Relaxed structures from a DFT study of W on Ru's site at the basal ⟨a⟩ edge dislocation in Ru (P63/mmc)

They can include metastable forms and reference structures, such as a clean host or a free molecule. Learned potentials proposed many of the starting structures, and made any amorphous part.

The defect in the dipole's cell (Ru743W), relaxed in PBEsol with the first 500 atoms held:
744
Lattice="41.8698 0 0 0.0729 25.5336 2.3305 0 0 9.3219" pbc="T T T"
Ru 9.901 5.577 0.554
Ru 15.733 1.311 0.733
Ru 7.262 1.406 0.698
Ru 10.095 1.443 0.69
Ru 12.938 1.419 0.696
Ru 16.022 5.474 0.738
Ru 13.245 5.621 0.669
Ru 26.88 0.746 0.822
Ru 29.653 0.678 0.839
Ru 24.102 0.865 0.804
Ru 21.319 1.009 0.784
Ru 18.534 1.159 0.763
Ru 26.981 4.971 0.786
Ru 24.264 5.072 0.781
Ru 21.541 5.201 0.775
Ru 18.815 5.339 0.767
Ru 8.628 3.496 1.405
Ru 11.547 3.532 1.365
Ru 31.076 15.544 1.428
Ru 28.512 15.559 1.446
Ru 20.036 3.173 1.536
Ru 17.249 3.324 1.504
Ru 14.428 3.473 1.461
Ru 25.691 7.139 1.548
Ru 28.376 7.061 1.546
Ru 28.44 11.312 1.517
Ru 25.809 11.398 1.529
Ru 23.187 11.537 1.545
Ru 25.926 15.669 1.498
Ru 23.345 15.846 1.531
Ru 28.304 2.821 1.577
Ru 25.554 2.906 1.566
Ru 22.799 3.031 1.552
Ru 23.013 7.254 1.551
Ru 20.35 7.39 1.56
Ru 17.712 7.539 1.58
Ru 15.136 7.723 1.636
Ru 20.576 11.691 1.563
Ru 17.971 11.848 1.583
Ru 15.368 11.998 1.605
Ru 7.533 12.089 1.621
Ru 10.146 12.115 1.636
Ru 12.755 12.094 1.623
Ru 20.738 16.004 1.55
Ru 18.112 16.15 1.561
Ru 4.835 16.262 1.568
Ru 7.493 16.35 1.574
Ru 15.468 16.273 1.569
Ru 10.153 16.38 1.577
Ru 12.812 16.356 1.575
Ru 12.62 7.874 1.74
Ru 10.159 7.818 1.769
Ru 11.422 5.6 2.842
Ru 8.68 5.588 2.918
Ru 28.592 17.646 2.932
Ru 31.086 17.719 2.886
Ru 33.555 17.657 2.933
Ru 8.665 1.425 3.028
Ru 11.523 1.447 3.008
Ru 14.332 1.374 3.049
Ru 28.467 13.443 3.032
Ru 26.085 17.808 3.018
Ru 36.075 17.835 3.034
Ru 25.491 0.802 3.143
Ru 22.711 0.936 3.125
Ru 19.927 1.083 3.104
Ru 17.135 1.235 3.081
Ru 28.34 4.937 3.118
Ru 25.622 5.018 3.114
Ru 22.904 5.135 3.109
Ru 20.179 5.269 3.102
Ru 17.424 5.408 3.087
Ru 14.637 5.551 3.055
Ru 28.409 9.181 3.082
Ru 25.753 9.265 3.088
Ru 23.11 9.389 3.096
Ru 20.483 9.535 3.108
Ru 17.877 9.694 3.126
Ru 25.853 13.541 3.052
Ru 23.251 13.691 3.074
Ru 20.646 13.848 3.094
Ru 18.035 14.002 3.112
Ru 15.413 14.139 3.127
Ru 7.516 14.218 3.138
Ru 12.781 14.225 3.141
Ru 10.149 14.255 3.145
Ru 23.505 17.998 3.076
Ru 38.666 18.003 3.083
Ru 20.871 18.149 3.099
Ru 41.309 18.143 3.099
Ru 2.106 18.274 3.105
Ru 18.208 18.285 3.106
Ru 4.784 18.389 3.108
Ru 15.529 18.399 3.109
Ru 7.47 18.469 3.11
Ru 10.157 18.503 3.111
Ru 12.845 18.476 3.11
Ru 23.964 22.217 3.147
Ru 21.185 22.365 3.122
Ru 1.918 22.499 3.104
Ru 18.419 22.509 3.104
Ru 4.67 22.621 3.091
Ru 15.664 22.633 3.09
Ru 7.418 22.709 3.08
Ru 10.166 22.745 3.076
Ru 12.916 22.717 3.08
Ru 28.269 0.706 3.165
Ru 15.295 9.866 3.158
Ru 7.577 9.971 3.202
Ru 10.145 9.992 3.228
Ru 12.716 9.982 3.209
Ru 26.804 22.048 3.212
Ru 35.439 22.073 3.187
Ru 29.651 22.044 3.258
Ru 32.563 22.01 3.283
Ru 10.095 3.496 3.707
Ru 12.965 3.523 3.729
Ru 15.847 3.402 3.819
Ru 7.219 3.535 3.766
Ru 29.798 15.538 3.765
Ru 32.359 15.541 3.765
Ru 27.219 15.601 3.803
Ru 24.638 15.758 3.849
Ru 6.004 24.78 3.836
Ru 14.339 24.794 3.835
Ru 8.776 24.852 3.818
Ru 11.563 24.857 3.816
Ru 26.929 2.857 3.902
Ru 24.178 2.965 3.89
Ru 21.42 3.101 3.875
Ru 18.645 3.248 3.851
Ru 27.032 7.095 3.877
Ru 24.351 7.192 3.88
Ru 21.679 7.32 3.885
Ru 19.028 7.463 3.896
Ru 16.419 7.627 3.931
Ru 27.124 11.348 3.852
Ru 24.496 11.463 3.868
Ru 21.881 11.614 3.884
Ru 19.273 11.769 3.903
Ru 16.671 11.926 3.925
Ru 14.065 12.057 3.946
Ru 22.046 15.927 3.871
Ru 19.427 16.079 3.886
Ru 3.511 16.205 3.895
Ru 16.792 16.215 3.895
Ru 6.163 16.311 3.901
Ru 14.141 16.321 3.902
Ru 8.823 16.374 3.906
Ru 11.482 16.376 3.906
Ru 25.163 20.055 3.914
Ru 37.018 20.067 3.911
Ru 22.414 20.2 3.89
Ru 39.795 20.197 3.889
Ru 0.649 20.329 3.881
Ru 19.677 20.339 3.882
Ru 3.369 20.455 3.876
Ru 16.955 20.466 3.876
Ru 6.086 20.557 3.871
Ru 8.803 20.618 3.868
Ru 11.521 20.618 3.868
Ru 14.239 20.567 3.871
Ru 25.485 24.225 3.919
Ru 22.684 24.381 3.895
Ru 19.899 24.53 3.872
Ru 17.116 24.674 3.852
Ru 13.884 7.835 4.021
Ru 8.841 12.116 3.961
Ru 11.449 12.112 3.962
Ru 34.244 19.921 3.964
Ru 28.156 19.956 4.011
Ru 28.278 24.123 3.964
Ru 31.118 24.094 3.968
Ru 8.9 7.882 4.086
Ru 11.399 7.853 4.086
Ru 30.942 19.965 4.109
Ru 10.269 5.571 5.209
Ru 29.826 17.681 5.232
Ru 32.326 17.655 5.23
Ru 13.051 5.58 5.301
Ru 27.34 17.704 5.299
Ru 34.816 17.721 5.333
Ru 21.319 1.009 5.445
Ru 18.533 1.158 5.423
Ru 15.732 1.314 5.398
Ru 7.263 1.408 5.362
Ru 10.099 1.441 5.35
Ru 12.938 1.415 5.354
Ru 26.981 4.971 5.446
Ru 24.264 5.072 5.442
Ru 21.542 5.2 5.436
Ru 18.805 5.34 5.428
Ru 16.055 5.485 5.403
Ru 27.08 9.217 5.416
Ru 24.429 9.324 5.422
Ru 21.794 9.461 5.431
Ru 19.177 9.613 5.447
Ru 29.773 13.424 5.356
Ru 27.157 13.481 5.372
Ru 24.552 13.614 5.393
Ru 21.949 13.77 5.415
Ru 19.341 13.926 5.434
Ru 24.804 17.913 5.388
Ru 37.364 17.922 5.394
Ru 22.193 18.076 5.422
Ru 39.986 18.074 5.423
Ru 0.77 18.21 5.434
Ru 19.542 18.219 5.433
Ru 3.444 18.335 5.437
Ru 16.87 18.346 5.438
Ru 6.126 18.435 5.439
Ru 14.188 18.442 5.44
Ru 8.813 18.493 5.441
Ru 11.502 18.498 5.441
Ru 0.54 22.431 5.442
Ru 19.799 22.439 5.442
Ru 3.295 22.563 5.428
Ru 17.041 22.574 5.428
Ru 6.044 22.671 5.416
Ru 8.793 22.734 5.408
Ru 11.54 22.739 5.406
Ru 14.29 22.681 5.415
Ru 26.879 0.745 5.482
Ru 29.655 0.68 5.501
Ru 24.102 0.865 5.465
Ru 16.585 9.782 5.469
Ru 14.003 9.938 5.516
Ru 16.725 14.076 5.45
Ru 6.198 14.183 5.463
Ru 8.833 14.246 5.474
Ru 14.098 14.19 5.466
Ru 11.465 14.251 5.474
Ru 25.371 22.137 5.498
Ru 36.843 22.145 5.501
Ru 22.573 22.291 5.466
Ru 8.864 9.995 5.552
Ru 11.425 9.997 5.553
Ru 28.251 22.013 5.587
Ru 31.119 22.04 5.611
Ru 33.997 21.997 5.553
Ru 8.654 3.524 6.037
Ru 11.563 3.492 6.06
Ru 14.411 3.491 6.104
Ru 31.078 15.544 6.089
Ru 28.507 15.555 6.109
Ru 10.173 24.868 6.145
Ru 28.303 2.821 6.237
Ru 25.555 2.905 6.227
Ru 22.8 3.03 6.213
Ru 20.034 3.174 6.195
Ru 17.253 3.323 6.17
Ru 25.691 7.139 6.209
Ru 28.375 7.061 6.207
Ru 23.013 7.254 6.212
Ru 20.35 7.39 6.219
Ru 17.717 7.541 6.242
Ru 28.44 11.312 6.177
Ru 25.809 11.4 6.19
Ru 23.187 11.538 6.206
Ru 20.576 11.691 6.224
Ru 17.971 11.849 6.244
Ru 25.928 15.674 6.16
Ru 23.345 15.846 6.192
Ru 20.739 16.005 6.21
Ru 18.112 16.15 6.222
Ru 4.835 16.262 6.229
Ru 7.493 16.349 6.235
Ru 15.468 16.273 6.23
Ru 10.152 16.38 6.238
Ru 12.812 16.356 6.235
Ru 23.795 20.131 6.23
Ru 38.414 20.13 6.224
Ru 21.04 20.27 6.215
Ru 41.158 20.264 6.215
Ru 2.01 20.394 6.209
Ru 18.316 20.404 6.209
Ru 4.727 20.509 6.204
Ru 15.597 20.52 6.204
Ru 7.445 20.594 6.2
Ru 10.162 20.626 6.198
Ru 12.879 20.6 6.2
Ru 24.083 24.305 6.236
Ru 21.291 24.456 6.213
Ru 18.507 24.604 6.193
Ru 4.617 24.726 6.174
Ru 15.727 24.736 6.174
Ru 7.388 24.823 6.159
Ru 12.949 24.831 6.153
Ru 15.139 7.734 6.302
Ru 15.369 11.998 6.266
Ru 7.533 12.088 6.28
Ru 10.145 12.115 6.297
Ru 12.755 12.094 6.286
Ru 26.579 19.988 6.261
Ru 35.618 19.996 6.271
Ru 29.694 24.09 6.309
Ru 32.552 24.109 6.29
Ru 26.886 24.164 6.268
Ru 10.139 7.82 6.431
Ru 12.633 7.89 6.387
Ru 32.526 19.946 6.404
Ru 29.79 19.934 6.478
Ru 8.727 5.606 7.514
Ru 31.066 17.72 7.548
Ru 11.46 5.591 7.553
Ru 33.562 17.645 7.607
Ru 28.604 17.662 7.579
Ru 17.135 1.237 7.741
Ru 8.673 1.441 7.674
Ru 11.529 1.432 7.689
Ru 14.325 1.382 7.705
Ru 14.614 5.551 7.693
Ru 28.409 9.181 7.743
Ru 25.753 9.266 7.749
Ru 28.466 13.443 7.695
Ru 25.854 13.541 7.713
Ru 23.251 13.691 7.735
Ru 26.087 17.817 7.684
Ru 36.074 17.832 7.694
Ru 23.509 18.001 7.739
Ru 38.669 18.001 7.742
Ru 7.418 22.709 7.742
Ru 10.167 22.744 7.737
Ru 12.915 22.716 7.74
Ru 28.265 0.705 7.822
Ru 25.493 0.8 7.807
Ru 22.712 0.935 7.785
Ru 19.926 1.083 7.765
Ru 28.34 4.937 7.779
Ru 25.622 5.018 7.775
Ru 22.904 5.135 7.77
Ru 20.178 5.269 7.763
Ru 17.427 5.41 7.752
Ru 23.109 9.389 7.757
Ru 20.483 9.535 7.768
Ru 17.878 9.694 7.788
Ru 15.296 9.871 7.82
Ru 20.646 13.849 7.755
Ru 18.035 14.002 7.772
Ru 15.413 14.14 7.789
Ru 7.516 14.219 7.8
Ru 12.781 14.225 7.801
Ru 10.149 14.255 7.806
Ru 20.871 18.149 7.758
Ru 41.309 18.143 7.761
Ru 2.105 18.275 7.767
Ru 18.207 18.285 7.767
Ru 4.785 18.389 7.769
Ru 15.53 18.399 7.77
Ru 7.469 18.47 7.771
Ru 10.158 18.503 7.772
Ru 12.845 18.476 7.771
Ru 23.968 22.215 7.813
Ru 21.182 22.366 7.782
Ru 1.919 22.499 7.765
Ru 18.419 22.508 7.765
Ru 4.671 22.622 7.751
Ru 15.664 22.633 7.752
Ru 7.572 9.978 7.861
Ru 10.147 9.992 7.889
Ru 12.711 9.979 7.872
Ru 32.588 22.04 7.914
Ru 26.789 22.065 7.855
Ru 35.429 22.061 7.863
Ru 29.669 22.006 7.952
Ru 7.233 3.523 8.403
Ru 10.09 3.501 8.373
Ru 12.978 3.547 8.415
Ru 29.799 15.545 8.422
Ru 32.359 15.534 8.429
Ru 21.419 3.101 8.536
Ru 18.647 3.249 8.515
Ru 15.836 3.402 8.469
Ru 27.032 7.094 8.539
Ru 24.351 7.193 8.541
Ru 21.679 7.32 8.545
Ru 27.124 11.346 8.514
Ru 24.496 11.464 8.529
Ru 21.881 11.613 8.545
Ru 27.218 15.601 8.463
Ru 24.641 15.761 8.508
Ru 22.045 15.927 8.533
Ru 19.428 16.078 8.547
Ru 39.789 20.197 8.549
Ru 0.649 20.33 8.542
Ru 19.678 20.338 8.543
Ru 3.37 20.455 8.537
Ru 16.956 20.466 8.537
Ru 6.086 20.557 8.532
Ru 8.803 20.615 8.529
Ru 11.521 20.622 8.529
Ru 14.238 20.566 8.532
Ru 19.899 24.531 8.533
Ru 17.116 24.675 8.513
Ru 6.003 24.781 8.498
Ru 8.778 24.85 8.479
Ru 14.338 24.793 8.495
Ru 11.565 24.858 8.479
Ru 26.929 2.857 8.563
Ru 24.178 2.964 8.551
Ru 19.03 7.463 8.559
Ru 16.42 7.631 8.595
Ru 19.273 11.769 8.564
Ru 16.671 11.928 8.587
Ru 8.841 12.112 8.62
Ru 11.449 12.118 8.625
Ru 14.064 12.053 8.607
Ru 3.511 16.204 8.556
Ru 16.792 16.216 8.557
Ru 6.163 16.312 8.562
Ru 14.141 16.32 8.564
Ru 8.823 16.373 8.567
Ru 11.483 16.377 8.567
Ru 27.972 19.916 8.646
Ru 34.109 19.956 8.64
Ru 25.195 20.064 8.578
Ru 37.046 20.061 8.569
Ru 22.405 20.2 8.551
Ru 28.279 24.119 8.621
Ru 31.122 24.092 8.628
Ru 25.484 24.228 8.584
Ru 22.684 24.38 8.554
Ru 13.888 7.837 8.66
Ru 8.905 7.877 8.739
Ru 11.405 7.865 8.753
Ru 31.312 19.96 8.766
Ru 29.821 17.669 9.887
Ru 32.321 17.66 9.899
Ru 29.773 13.418 10.015
Ru 27.158 13.485 10.033
Ru 27.336 17.702 9.981
Ru 34.813 17.72 9.978
Ru 24.803 17.91 10.046
Ru 27.08 9.218 10.076
Ru 24.429 9.323 10.083
Ru 21.794 9.461 10.093
Ru 19.177 9.613 10.107
Ru 16.581 9.779 10.133
Ru 24.551 13.611 10.053
Ru 21.949 13.771 10.076
Ru 19.341 13.926 10.095
Ru 16.725 14.075 10.112
Ru 6.198 14.181 10.124
Ru 8.833 14.248 10.134
Ru 11.465 14.249 10.136
Ru 14.098 14.192 10.126
Ru 37.364 17.924 10.055
Ru 22.192 18.076 10.081
Ru 39.985 18.074 10.086
Ru 0.77 18.21 10.094
Ru 19.542 18.219 10.095
Ru 3.444 18.335 10.098
Ru 16.87 18.346 10.099
Ru 6.126 18.434 10.101
Ru 14.188 18.444 10.101
Ru 8.813 18.495 10.102
Ru 11.502 18.497 10.102
Ru 22.571 22.291 10.124
Ru 0.54 22.431 10.102
Ru 19.8 22.439 10.104
Ru 3.295 22.563 10.089
Ru 17.041 22.575 10.089
Ru 6.044 22.671 10.077
Ru 8.793 22.735 10.068
Ru 11.541 22.739 10.069
Ru 14.289 22.68 10.076
Ru 14.004 9.938 10.177
Ru 8.863 10.001 10.21
Ru 11.424 9.991 10.218
Ru 28.238 21.991 10.223
Ru 33.982 22.011 10.238
Ru 25.381 22.137 10.17
Ru 36.852 22.145 10.153
Ru 31.124 22.035 10.268
Ru 4.617 24.724 10.837
Ru 15.725 24.739 10.833
Ru 7.392 24.823 10.816
Ru 12.953 24.833 10.817
Ru 10.167 24.869 10.807
Ru 26.602 19.988 10.945
Ru 35.639 19.993 10.914
Ru 23.791 20.129 10.887
Ru 38.411 20.131 10.888
Ru 21.041 20.27 10.877
Ru 41.159 20.264 10.876
Ru 2.01 20.394 10.87
Ru 18.316 20.404 10.87
Ru 4.728 20.509 10.865
Ru 15.597 20.52 10.865
Ru 7.445 20.593 10.861
Ru 10.162 20.626 10.859
Ru 12.88 20.6 10.861
Ru 26.892 24.157 10.934
Ru 24.082 24.303 10.898
Ru 21.292 24.456 10.874
Ru 18.506 24.604 10.854
Ru 29.687 24.105 10.951
Ru 32.544 24.093 10.967
Ru 29.75 19.946 11.086
Ru 32.478 19.928 11.131
Ru 4.473 1.298 0.74
Ru 4.177 5.47 0.749
Ru 7.106 5.578 0.68
Ru 32.439 0.683 0.838
Ru 35.213 0.749 0.819
Ru 37.988 0.865 0.803
Ru 40.77 1.004 0.785
Ru 1.679 1.147 0.763
Ru 29.697 4.914 0.788
Ru 32.413 4.919 0.788
Ru 35.129 4.974 0.783
Ru 37.846 5.073 0.78
Ru 40.574 5.197 0.774
Ru 1.435 5.333 0.766
Ru 0.195 3.167 1.536
Ru 2.966 3.31 1.514
Ru 5.79 3.47 1.456
Ru 31.06 7.032 1.545
Ru 33.745 7.064 1.546
Ru 36.427 7.142 1.548
Ru 39.115 7.256 1.548
Ru 31.071 11.28 1.511
Ru 33.705 11.315 1.517
Ru 36.337 11.407 1.529
Ru 38.963 11.544 1.544
Ru 33.65 15.556 1.456
Ru 36.23 15.685 1.505
Ru 38.817 15.851 1.534
Ru 41.43 16 1.55
Ru 31.05 2.79 1.58
Ru 33.8 2.824 1.575
Ru 36.544 2.907 1.565
Ru 39.3 3.029 1.55
Ru 41.789 7.387 1.556
Ru 2.559 7.529 1.574
Ru 5.152 7.698 1.622
Ru 41.579 11.689 1.56
Ru 2.317 11.837 1.58
Ru 4.921 11.984 1.602
Ru 2.19 16.139 1.561
Ru 7.664 7.889 1.708
Ru 5.601 5.536 3.047
Ru 31.077 13.42 3.021
Ru 33.688 13.446 3.037
Ru 36.598 0.802 3.143
Ru 39.378 0.933 3.122
Ru 0.29 1.075 3.104
Ru 3.073 1.222 3.083
Ru 5.877 1.365 3.05
Ru 31.056 4.909 3.118
Ru 33.774 4.939 3.117
Ru 36.49 5.018 3.114
Ru 39.209 5.136 3.107
Ru 0.065 5.263 3.103
Ru 2.806 5.4 3.094
Ru 31.067 9.156 3.078
Ru 33.728 9.186 3.082
Ru 36.384 9.273 3.087
Ru 39.031 9.392 3.094
Ru 41.664 9.535 3.106
Ru 2.405 9.682 3.123
Ru 36.3 13.551 3.052
Ru 38.906 13.694 3.077
Ru 41.516 13.847 3.094
Ru 2.26 13.991 3.11
Ru 4.883 14.128 3.126
Ru 38.25 22.217 3.148
Ru 41.03 22.361 3.119
Ru 31.044 0.667 3.172
Ru 33.829 0.709 3.159
Ru 4.993 9.849 3.15
Ru 4.376 3.386 3.817
Ru 29.756 11.286 3.844
Ru 32.388 11.29 3.843
Ru 34.942 15.609 3.811
Ru 29.678 2.797 3.911
Ru 32.425 2.799 3.909
Ru 35.173 2.859 3.901
Ru 37.927 2.959 3.883
Ru 40.676 3.091 3.869
Ru 1.577 3.238 3.857
Ru 29.718 7.038 3.876
Ru 32.404 7.041 3.876
Ru 35.094 7.098 3.874
Ru 37.774 7.196 3.864
Ru 40.452 7.32 3.869
Ru 1.236 7.456 3.891
Ru 3.861 7.609 3.921
Ru 35.023 11.352 3.853
Ru 37.654 11.478 3.862
Ru 40.27 11.62 3.878
Ru 1.013 11.763 3.9
Ru 3.619 11.914 3.922
Ru 6.225 12.044 3.942
Ru 37.52 15.771 3.851
Ru 40.12 15.926 3.873
Ru 0.873 16.071 3.886
Ru 36.746 24.234 3.919
Ru 39.541 24.378 3.892
Ru 0.451 24.522 3.873
Ru 3.23 24.662 3.855
Ru 6.409 7.809 3.982
Ru 33.953 24.124 3.957
Ru 40.768 1.007 5.445
Ru 1.681 1.147 5.425
Ru 4.473 1.295 5.398
Ru 29.698 4.918 5.45
Ru 32.412 4.915 5.447
Ru 35.129 4.973 5.445
Ru 37.841 5.066 5.435
Ru 40.581 5.191 5.431
Ru 1.429 5.331 5.427
Ru 4.207 5.464 5.406
Ru 6.976 5.612 5.356
Ru 29.738 9.161 5.411
Ru 32.394 9.162 5.41
Ru 35.054 9.224 5.414
Ru 37.702 9.336 5.417
Ru 40.357 9.47 5.425
Ru 1.106 9.606 5.443
Ru 32.38 13.419 5.356
Ru 34.995 13.492 5.375
Ru 37.604 13.618 5.395
Ru 40.21 13.771 5.416
Ru 0.953 13.92 5.433
Ru 3.57 14.062 5.449
Ru 32.441 0.681 5.499
Ru 35.211 0.749 5.48
Ru 37.99 0.868 5.463
Ru 3.706 9.762 5.465
Ru 6.281 9.925 5.505
Ru 39.644 22.289 5.461
Ru 5.78 3.459 6.131
Ru 33.645 15.563 6.115
Ru 31.052 2.79 6.241
Ru 33.796 2.823 6.237
Ru 36.543 2.901 6.23
Ru 39.3 3.038 6.213
Ru 0.197 3.161 6.202
Ru 2.973 3.312 6.17
Ru 31.065 7.032 6.206
Ru 33.74 7.064 6.205
Ru 36.421 7.143 6.214
W 39.114 7.254 6.21
Ru 41.796 7.387 6.225
Ru 2.567 7.526 6.232
Ru 31.072 11.28 6.172
Ru 33.703 11.317 6.178
Ru 36.335 11.412 6.195
Ru 38.963 11.53 6.204
Ru 41.581 11.694 6.225
Ru 2.319 11.838 6.241
Ru 36.231 15.682 6.167
Ru 38.818 15.846 6.194
Ru 41.43 15.999 6.212
Ru 2.19 16.139 6.222
Ru 38.147 24.306 6.234
Ru 40.93 24.451 6.213
Ru 1.841 24.592 6.195
Ru 5.148 7.697 6.28
Ru 4.921 11.984 6.263
Ru 35.34 24.164 6.268
Ru 7.671 7.877 6.383
Ru 3.075 1.222 7.744
Ru 5.873 1.363 7.714
Ru 5.581 5.539 7.725
Ru 31.067 9.157 7.74
Ru 33.726 9.184 7.742
Ru 36.386 9.272 7.747
Ru 31.075 13.42 7.682
Ru 33.687 13.446 7.696
Ru 36.301 13.549 7.715
Ru 38.906 13.694 7.736
Ru 31.05 0.666 7.832
Ru 33.824 0.709 7.824
Ru 36.6 0.805 7.802
Ru 39.379 0.936 7.785
Ru 0.288 1.075 7.765
Ru 31.056 4.909 7.78
Ru 33.773 4.94 7.778
Ru 36.491 5.021 7.772
Ru 39.21 5.127 7.779
Ru 0.062 5.266 7.762
Ru 2.81 5.4 7.752
Ru 39.03 9.4 7.764
Ru 41.662 9.531 7.766
Ru 2.406 9.681 7.782
Ru 4.993 9.847 7.812
Ru 41.514 13.844 7.755
Ru 2.26 13.991 7.772
Ru 4.883 14.127 7.786
Ru 38.255 22.22 7.804
Ru 41.027 22.361 7.782
Ru 37.915 2.96 8.55
Ru 40.688 3.092 8.536
Ru 1.579 3.239 8.516
Ru 4.368 3.387 8.487
Ru 29.718 7.039 8.537
Ru 32.404 7.039 8.538
Ru 35.094 7.1 8.539
Ru 37.763 7.196 8.544
Ru 40.464 7.321 8.549
Ru 29.756 11.288 8.504
Ru 32.387 11.287 8.504
Ru 35.022 11.352 8.514
Ru 37.648 11.477 8.529
Ru 40.276 11.621 8.544
Ru 34.939 15.61 8.472
Ru 37.521 15.769 8.513
Ru 40.121 15.926 8.534
Ru 0.873 16.071 8.547
Ru 0.451 24.522 8.534
Ru 3.23 24.662 8.515
Ru 29.677 2.797 8.57
Ru 32.424 2.799 8.571
Ru 35.173 2.861 8.562
Ru 1.238 7.457 8.554
Ru 3.862 7.607 8.583
Ru 1.014 11.761 8.562
Ru 3.619 11.912 8.582
Ru 6.224 12.047 8.604
Ru 33.954 24.127 8.621
Ru 36.746 24.232 8.578
Ru 39.541 24.384 8.554
Ru 6.412 7.811 8.659
Ru 32.38 13.423 10.019
Ru 34.997 13.487 10.035
Ru 29.737 9.16 10.072
Ru 32.396 9.162 10.072
Ru 35.054 9.222 10.075
Ru 37.709 9.33 10.083
Ru 40.351 9.463 10.092
Ru 1.105 9.606 10.104
Ru 3.703 9.763 10.125
Ru 37.604 13.622 10.057
Ru 40.21 13.773 10.078
Ru 0.952 13.918 10.094
Ru 3.57 14.063 10.109
Ru 39.642 22.29 10.123
Ru 6.284 9.924 10.167
Ru 35.345 24.168 10.926
Ru 38.144 24.307 10.895
Ru 40.933 24.451 10.874
Ru 1.841 24.593 10.855
